Relaxed surfaces of NdCaLiF6 (P3)

Miller indices refer to the conventional cell with roughly a = 5.8 Å, c = 3.6 Å. A slab's termination, or an adsorbate's site, needn't be the most stable one. Unless it was free, the lattice is the bulk crystal's, which may come from another functional.

A (10-10) slab (6 Ca, 36 F, 6 Li and 6 Nd atoms), relaxed in r2SCAN with the first 22 atoms held:
54
Lattice="5.7716 0 0 0 7.4902 0 0 0 30.5149" pbc="T T F"
F 1.875 2.779 12.758
F 1.875 6.524 12.758
Li 0 3.676 13.195
Li 0 7.422 13.195
F 3.839 0.837 13.629
F 3.839 4.582 13.629
F 1.342 0.837 14.652
F 1.342 4.582 14.652
Nd 2.886 2.708 14.861
Nd 2.886 6.453 14.861
F 5.213 2.779 15.037
F 5.213 6.524 15.037
F 3.476 0.837 16.303
F 3.476 4.582 16.303
Ca 0 0.904 16.527
Ca 0 4.649 16.527
F 1.57 2.779 16.788
F 1.57 6.524 16.788
F 4.761 2.779 17.757
F 4.761 6.524 17.757
Li 2.886 3.676 18.194
Li 2.886 7.422 18.194
F 3.944 6.481 7.892
Li 2.758 0.307 8.52
F 0.904 0.862 8.469
F 0.899 4.591 8.461
Li 2.757 5.15 8.51
F 4.163 1.005 9.566
F 4.167 4.475 9.563
Nd 5.604 6.474 9.618
Nd 0.045 2.731 9.837
F 2.208 6.464 9.852
F 2.268 2.736 10.172
F 0.562 0.771 11.149
F 0.565 4.663 11.144
Ca 2.849 0.922 11.615
Ca 2.849 4.631 11.607
F 4.337 6.528 11.552
F 4.524 2.791 11.75
F 0.939 0.85 18.544
F 0.949 4.595 18.548
F 4.27 0.856 19.62
F 4.271 4.564 19.638
Nd 0.079 2.717 19.895
F 2.396 2.773 19.868
Nd 5.744 6.464 19.912
F 2.304 6.56 19.922
F 0.698 0.777 21.213
F 0.73 4.684 21.21
Ca 2.947 1.002 21.486
Ca 2.963 4.436 21.527
F 4.486 2.717 21.686
F 4.151 6.463 21.776
F 2.096 2.714 22.571

A (10-10) slab (3 Ca, 18 F, 3 Li and 3 Nd atoms), relaxed in r2SCAN with the first 9 atoms held:
27
Lattice="3.7451 0 0 0 5.7716 0 0 0 29.5467" pbc="T T F"
F 0.967 1.875 12.758
Li 0.069 0 13.195
F 2.908 3.839 13.629
F 2.908 1.342 14.652
Nd 1.037 2.886 14.861
F 0.967 5.213 15.037
F 2.908 3.476 16.303
Ca 2.841 0 16.527
F 0.967 1.57 16.788
F 1.018 4.817 7.694
Li 2.891 4.804 7.666
F 2.893 0.817 8.593
F 2.886 4.31 9.652
Nd 1.02 0.066 9.818
F 1.014 2.334 10.199
F 2.907 0.613 11.379
Ca 2.877 2.913 11.376
F 0.961 4.512 11.883
Li 0.077 2.901 17.829
F 0.957 4.709 17.903
F 2.904 0.901 18.79
F 2.898 4.206 19.769
Nd 1.024 5.687 19.966
F 1.002 2.195 20.309
Ca 2.877 2.845 21.437
F 2.888 0.599 21.484
F 1.012 4.129 21.933
